Relaxed structures: Fm-3m CaO(100) on Immm Na2PtO2(010)

8 cells of CaO(100) on 3 of Na2PtO2(010), with [010] along [001]; the film is strained by −1.9% and −2.5% in the plane and +1.3% along its normal. The learned potential PET-MAD placed the film on the substrate, for up to three pairs of terminations. DFT then relaxed up to 6 Å on each side of the interface, with the rest of the substrate held and the rest of the film rigid, and the same atoms of each slab alone.

The interface (64 Ca, 48 Na, 112 O and 24 Pt atoms), relaxed in r2SCAN+rVV10:
248
Lattice="0 9.351 0 -9.4078 0 0 0 0 50.4" pbc="T T F"
Na -7.84 1.813 7.436
Na -4.704 1.813 7.436
Na -1.568 1.813 7.436
O -6.272 3.378 7.422
O -3.136 3.378 7.422
O 0 3.378 7.422
O -6.273 5.975 7.416
O -3.137 5.975 7.416
O -0.001 5.975 7.416
Na -7.838 7.54 7.44
Na -4.702 7.54 7.44
Na -1.566 7.54 7.44
Pt -7.842 4.676 7.458
Pt -4.706 4.676 7.458
Pt -1.57 4.676 7.458
Pt -6.274 9.349 9.618
Pt -3.138 9.349 9.618
Pt -0.002 9.349 9.618
O -7.843 1.315 9.661
O -4.707 1.315 9.661
O -1.571 1.315 9.661
Na -6.276 3.062 9.695
Na -3.14 3.062 9.695
Na -0.004 3.062 9.695
Na -6.271 6.29 9.695
Na -3.135 6.29 9.695
Na 0.001 6.29 9.695
O -7.841 8.034 9.661
O -4.705 8.034 9.661
O -1.569 8.034 9.661
Na -7.84 1.646 11.95
Na -4.704 1.646 11.95
Na -1.568 1.646 11.95
O -6.272 3.351 11.95
O -3.136 3.351 11.95
O 0 3.351 11.95
Pt -7.84 4.676 11.95
Pt -4.704 4.676 11.95
Pt -1.568 4.676 11.95
O -6.272 6 11.95
O -3.136 6 11.95
O 0 6 11.95
Na -7.84 7.705 11.95
Na -4.704 7.705 11.95
Na -1.568 7.705 11.95
Pt -6.272 0 14.22
Pt -3.136 0 14.22
Pt 0 0 14.22
O -7.84 1.325 14.22
O -4.704 1.325 14.22
O -1.568 1.325 14.22
Na -6.272 3.03 14.22
Na -3.136 3.03 14.22
Na 0 3.03 14.22
Na -6.272 6.321 14.22
Na -3.136 6.321 14.22
Na 0 6.321 14.22
O -7.84 8.026 14.22
O -4.704 8.026 14.22
O -1.568 8.026 14.22
Na -7.84 1.646 16.489
Na -4.704 1.646 16.489
Na -1.568 1.646 16.489
O -6.272 3.351 16.489
O -3.136 3.351 16.489
O 0 3.351 16.489
Pt -7.84 4.676 16.489
Pt -4.704 4.676 16.489
Pt -1.568 4.676 16.489
O -6.272 6 16.489
O -3.136 6 16.489
O 0 6 16.489
Na -7.84 7.705 16.489
Na -4.704 7.705 16.489
Na -1.568 7.705 16.489
O -7.838 1.314 18.738
O -4.701 1.315 18.743
O -1.567 1.315 18.743
O -7.838 8.028 18.741
Pt -9.407 9.347 18.738
Pt -6.27 9.347 18.738
Pt -3.134 9.346 18.744
Na -9.405 3.027 18.762
Na -6.271 3.026 18.76
Na -3.135 3.036 18.769
Na -6.265 6.312 18.768
Na -3.134 6.321 18.772
Na -0.003 6.312 18.768
O -4.703 8.028 18.757
O -1.566 8.028 18.757
Na -7.839 1.583 20.999
Na -4.678 1.627 21.003
Na -1.585 1.632 21.001
O -9.404 3.353 21.045
O -6.269 3.352 21.04
Na -7.835 7.694 20.992
Na -4.726 7.74 21.034
Na -1.542 7.743 21.034
O -3.133 3.361 21.08
Pt -7.837 4.67 21.08
Pt -4.7 4.67 21.085
Pt -1.566 4.67 21.085
O -9.406 5.982 21.068
O -6.267 5.981 21.068
O -3.133 5.991 21.059
Pt -3.132 0.007 23.219
O -4.704 1.317 23.223
O -1.561 1.321 23.213
Na -6.324 2.886 23.247
Na -3.128 6.486 23.25
O -7.837 7.998 23.181
Pt -9.403 9.332 23.193
Pt -6.27 9.329 23.194
O -7.837 1.283 23.278
Na -9.34 2.897 23.265
O -4.707 8.033 23.324
O -1.559 8.036 23.33
Na -3.138 2.949 23.413
Na -6.214 6.367 23.364
Na -0.057 6.374 23.355
O -5.555 5.723 25.842
O -0.835 5.722 25.838
Ca -7.895 0.999 25.859
O -7.901 3.418 25.896
O -3.195 3.413 25.923
Ca -5.512 8.134 25.93
Ca -0.878 8.138 25.913
Ca -3.199 1.028 26.034
Ca -7.899 5.774 26.145
O -5.556 1.095 26.236
O -0.835 1.094 26.237
Ca -5.543 3.368 26.163
Ca -0.848 3.365 26.159
Ca -3.196 5.75 26.179
O -7.9 8.043 26.223
O -3.193 8.028 26.227
Ca -5.565 1.028 28.491
Ca -0.826 1.026 28.489
O -7.899 1.087 28.534
O -3.196 1.084 28.498
Ca -7.901 3.361 28.482
O -5.545 3.437 28.461
Ca -3.195 3.369 28.511
O -0.847 3.437 28.461
O -7.899 5.704 28.458
O -3.196 5.703 28.464
Ca -5.556 5.773 28.504
Ca -0.834 5.774 28.501
O -5.541 8.048 28.507
O -0.85 8.048 28.513
Ca -7.901 8.114 28.47
Ca -3.194 8.101 28.496
Ca -7.899 1.062 30.905
O -5.548 1.062 30.905
Ca -3.196 1.062 30.905
O -0.844 1.062 30.905
O -7.899 3.4 30.905
Ca -5.548 3.4 30.905
O -3.196 3.4 30.905
Ca -0.844 3.4 30.905
Ca -7.899 5.737 30.905
O -5.548 5.737 30.905
Ca -3.196 5.737 30.905
O -0.844 5.737 30.905
O -7.899 8.075 30.905
Ca -5.548 8.075 30.905
O -3.196 8.075 30.905
Ca -0.844 8.075 30.905
O -7.899 1.062 33.334
Ca -5.548 1.062 33.334
O -3.196 1.062 33.334
Ca -0.844 1.062 33.334
Ca -7.899 3.4 33.334
O -5.548 3.4 33.334
Ca -3.196 3.4 33.334
O -0.844 3.4 33.334
O -7.899 5.737 33.334
Ca -5.548 5.737 33.334
O -3.196 5.737 33.334
Ca -0.844 5.737 33.334
Ca -7.899 8.075 33.334
O -5.548 8.075 33.334
Ca -3.196 8.075 33.334
O -0.844 8.075 33.334
Ca -7.899 1.062 35.762
O -5.548 1.062 35.762
Ca -3.196 1.062 35.762
O -0.844 1.062 35.762
O -7.899 3.4 35.762
Ca -5.548 3.4 35.762
O -3.196 3.4 35.762
Ca -0.844 3.4 35.762
Ca -7.899 5.737 35.762
O -5.548 5.737 35.762
Ca -3.196 5.737 35.762
O -0.844 5.737 35.762
O -7.899 8.075 35.762
Ca -5.548 8.075 35.762
O -3.196 8.075 35.762
Ca -0.844 8.075 35.762
O -7.899 1.062 38.19
Ca -5.548 1.062 38.19
O -3.196 1.062 38.19
Ca -0.844 1.062 38.19
Ca -7.899 3.4 38.19
O -5.548 3.4 38.19
Ca -3.196 3.4 38.19
O -0.844 3.4 38.19
O -7.899 5.737 38.19
Ca -5.548 5.737 38.19
O -3.196 5.737 38.19
Ca -0.844 5.737 38.19
Ca -7.899 8.075 38.19
O -5.548 8.075 38.19
Ca -3.196 8.075 38.19
O -0.844 8.075 38.19
Ca -7.899 1.061 40.605
O -5.548 1.062 40.591
Ca -3.195 1.061 40.605
O -0.844 1.062 40.591
O -7.9 3.399 40.591
Ca -5.547 3.398 40.605
O -3.196 3.399 40.591
Ca -0.843 3.398 40.605
Ca -7.899 5.736 40.605
O -5.548 5.737 40.591
Ca -3.195 5.736 40.605
O -0.844 5.737 40.591
O -7.9 8.075 40.591
Ca -5.547 8.074 40.605
O -3.196 8.075 40.591
Ca -0.843 8.074 40.605
O -7.9 1.059 42.965
Ca -5.546 1.059 43.004
O -3.196 1.059 42.965
Ca -0.842 1.059 43.004
Ca -7.898 3.397 43.004
O -5.548 3.397 42.965
Ca -3.194 3.397 43.004
O -0.844 3.397 42.965
O -7.9 5.734 42.965
Ca -5.546 5.735 43.004
O -3.196 5.734 42.965
Ca -0.842 5.735 43.004
Ca -7.898 8.072 43.004
O -5.548 8.072 42.965
Ca -3.194 8.072 43.004
O -0.844 8.072 42.965

The strained slab of Fm-3m CaO(100) alone (64 Ca and 64 O atoms), relaxed in r2SCAN+rVV10:
128
Lattice="0 9.351 0 -9.4078 0 0 0 0 30.24" pbc="T T F"
Ca -7.901 1.063 6.674
O -5.549 1.063 6.699
Ca -3.197 1.063 6.674
O -0.845 1.063 6.699
O -7.901 3.401 6.699
Ca -5.549 3.401 6.674
O -3.197 3.401 6.699
Ca -0.845 3.401 6.674
Ca -7.901 5.738 6.674
O -5.549 5.738 6.699
Ca -3.197 5.738 6.674
O -0.845 5.738 6.699
O -7.901 8.076 6.699
Ca -5.549 8.076 6.674
O -3.197 8.076 6.699
Ca -0.845 8.076 6.674
O -7.901 1.063 9.055
Ca -5.549 1.063 9.066
O -3.197 1.063 9.055
Ca -0.845 1.063 9.066
Ca -7.901 3.401 9.066
O -5.549 3.401 9.055
Ca -3.197 3.401 9.066
O -0.846 3.401 9.055
O -7.901 5.739 9.055
Ca -5.549 5.739 9.066
O -3.197 5.739 9.055
Ca -0.845 5.739 9.066
Ca -7.901 8.076 9.066
O -5.549 8.076 9.055
Ca -3.197 8.076 9.066
O -0.846 8.076 9.055
Ca -7.901 1.064 11.478
O -5.549 1.064 11.478
Ca -3.197 1.064 11.478
O -0.846 1.064 11.478
O -7.901 3.402 11.478
Ca -5.549 3.402 11.478
O -3.197 3.402 11.478
Ca -0.846 3.402 11.478
Ca -7.901 5.739 11.478
O -5.549 5.739 11.478
Ca -3.197 5.739 11.478
O -0.846 5.739 11.478
O -7.901 8.077 11.478
Ca -5.549 8.077 11.478
O -3.197 8.077 11.478
Ca -0.846 8.077 11.478
O -7.901 1.064 13.906
Ca -5.549 1.064 13.906
O -3.197 1.064 13.906
Ca -0.846 1.064 13.906
Ca -7.901 3.402 13.906
O -5.549 3.402 13.906
Ca -3.197 3.402 13.906
O -0.846 3.402 13.906
O -7.901 5.739 13.906
Ca -5.549 5.739 13.906
O -3.197 5.739 13.906
Ca -0.846 5.739 13.906
Ca -7.901 8.077 13.906
O -5.549 8.077 13.906
Ca -3.197 8.077 13.906
O -0.846 8.077 13.906
Ca -7.901 1.064 16.334
O -5.549 1.064 16.334
Ca -3.197 1.064 16.334
O -0.846 1.064 16.334
O -7.901 3.402 16.334
Ca -5.549 3.402 16.334
O -3.197 3.402 16.334
Ca -0.846 3.402 16.334
Ca -7.901 5.739 16.334
O -5.549 5.739 16.334
Ca -3.197 5.739 16.334
O -0.846 5.739 16.334
O -7.901 8.077 16.334
Ca -5.549 8.077 16.334
O -3.197 8.077 16.334
Ca -0.846 8.077 16.334
O -7.901 1.064 18.762
Ca -5.549 1.064 18.762
O -3.197 1.064 18.762
Ca -0.846 1.064 18.762
Ca -7.901 3.402 18.762
O -5.549 3.402 18.762
Ca -3.197 3.402 18.762
O -0.846 3.402 18.762
O -7.901 5.739 18.762
Ca -5.549 5.739 18.762
O -3.197 5.739 18.762
Ca -0.846 5.739 18.762
Ca -7.901 8.077 18.762
O -5.549 8.077 18.762
Ca -3.197 8.077 18.762
O -0.846 8.077 18.762
Ca -7.901 1.063 21.177
O -5.55 1.064 21.163
Ca -3.197 1.063 21.177
O -0.846 1.064 21.163
O -7.902 3.401 21.163
Ca -5.549 3.401 21.177
O -3.198 3.401 21.163
Ca -0.845 3.401 21.177
Ca -7.901 5.738 21.177
O -5.55 5.739 21.163
Ca -3.197 5.738 21.177
O -0.846 5.739 21.163
O -7.902 8.077 21.163
Ca -5.549 8.076 21.177
O -3.198 8.077 21.163
Ca -0.845 8.076 21.177
O -7.902 1.061 23.538
O -3.198 1.061 23.538
O -5.55 3.399 23.538
O -0.846 3.399 23.538
O -7.902 5.737 23.538
O -3.198 5.737 23.538
O -5.55 8.074 23.538
O -0.846 8.074 23.538
Ca -5.548 1.061 23.576
Ca -0.844 1.061 23.576
Ca -7.9 3.399 23.576
Ca -3.196 3.399 23.576
Ca -5.548 5.737 23.576
Ca -0.844 5.737 23.576
Ca -7.9 8.075 23.576
Ca -3.196 8.075 23.576
